Relaxed structures: Pm-3m RuAl(110) on Im-3m V(110)

3 cells of RuAl(110) on 6 of V(110), with [1-1-1] along [1-1-1]; the film is strained by +0.0% and +0.0% in the plane and +0.2% along its normal. The learned potential PET-MAD placed the film on the substrate, for up to three pairs of terminations. DFT then relaxed up to 6 Å on each side of the interface, with the rest of the substrate held and the rest of the film rigid, and the same atoms of each slab alone.

The interface (18 Al, 18 Ru and 36 V atoms), relaxed in r2SCAN+rVV10:
72
Lattice="-5.1596 0 0 0 -7.2968 0 0 0 38.4" pbc="T T F"
V -4.297 -6.093 7.681
V -1.717 -6.093 7.681
V -5.157 -3.66 7.681
V -2.577 -3.66 7.681
V -3.437 -1.228 7.681
V -0.857 -1.228 7.681
V -3.439 -4.874 9.646
V -0.859 -4.874 9.646
V -4.299 -2.441 9.646
V -1.719 -2.441 9.646
V -5.159 -0.009 9.646
V -2.579 -0.009 9.646
V -4.3 -6.082 11.78
V -1.721 -6.082 11.78
V -2.58 -3.65 11.78
V -0.001 -3.65 11.78
V -3.44 -1.218 11.78
V -0.861 -1.218 11.78
V -5.152 -7.285 13.863
V -3.441 -4.865 13.874
V -0.861 -4.865 13.892
V -4.3 -2.428 13.875
V -1.73 -2.445 13.862
V -2.582 -0.007 13.876
V -3.442 -1.218 15.88
V -0.862 -1.218 15.929
V -4.303 -6.102 15.955
V -1.715 -6.059 15.96
V -0.009 -3.674 15.959
V -2.58 -3.631 15.954
V -0.864 -4.868 18.003
V -4.392 -2.351 17.951
V -2.493 -0.087 17.954
V -5.085 -7.269 18.055
V -3.444 -4.867 18.136
V -1.798 -2.467 18.054
Ru -0.868 -1.219 20.03
Ru -2.589 -6.103 20.09
Ru -4.313 -3.634 20.088
Al -3.448 -1.22 20.27
Al -0.013 -6.033 20.381
Al -1.728 -3.703 20.38
Al -3.451 -4.869 22.335
Ru -2.602 -2.435 22.328
Al -0.019 -2.425 22.325
Ru -4.299 -0.006 22.328
Al -1.722 -0.015 22.325
Ru -0.871 -4.869 22.379
Ru -2.585 -6.086 24.437
Ru -4.317 -3.651 24.437
Ru -0.871 -1.22 24.439
Al -0.002 -6.094 24.463
Al -1.74 -3.643 24.463
Al -3.451 -1.22 24.451
Al -3.451 -4.869 26.548
Al -0.011 -2.437 26.548
Al -1.731 -0.004 26.548
Ru -0.87 -4.868 26.564
Ru -2.59 -2.436 26.564
Ru -4.31 -0.004 26.564
Ru -2.592 -6.087 28.633
Ru -4.312 -3.655 28.633
Ru -0.872 -1.222 28.633
Al -0.012 -6.086 28.666
Al -1.732 -3.654 28.666
Al -3.451 -1.222 28.666
Al -3.453 -4.871 30.706
Ru -0.872 -4.872 30.738
Ru -2.592 -2.439 30.738
Al -0.014 -2.439 30.706
Ru -4.312 -0.007 30.738
Al -1.733 -0.007 30.706

The strained slab of Pm-3m RuAl(110) alone (18 Al and 18 Ru atoms), relaxed in r2SCAN+rVV10:
36
Lattice="-5.1596 0 0 0 -7.2968 0 0 0 24" pbc="T T F"
Ru -2.594 -6.086 6.743
Ru -4.314 -3.654 6.743
Ru -0.873 -1.222 6.743
Al -0.014 -6.086 6.779
Al -1.734 -3.654 6.779
Al -3.453 -1.222 6.779
Al -3.454 -4.87 8.829
Al -0.014 -2.438 8.83
Al -1.734 -0.006 8.829
Ru -0.874 -4.87 8.864
Ru -2.594 -2.438 8.864
Ru -4.314 -0.006 8.864
Ru -2.594 -6.086 10.932
Ru -4.313 -3.654 10.932
Ru -0.874 -1.221 10.932
Al -0.014 -6.086 10.954
Al -1.733 -3.654 10.954
Al -3.453 -1.221 10.954
Al -3.454 -4.87 13.041
Al -0.014 -2.437 13.041
Al -1.734 -0.005 13.041
Ru -0.873 -4.869 13.057
Ru -2.593 -2.437 13.057
Ru -4.313 -0.004 13.057
Ru -2.595 -6.087 15.127
Ru -4.314 -3.655 15.127
Ru -0.875 -1.223 15.127
Al -0.015 -6.087 15.16
Al -1.735 -3.655 15.16
Al -3.454 -1.222 15.16
Al -3.456 -4.872 17.199
Ru -0.875 -4.872 17.232
Ru -2.595 -2.44 17.232
Al -0.017 -2.44 17.199
Ru -4.315 -0.008 17.232
Al -1.736 -0.007 17.199
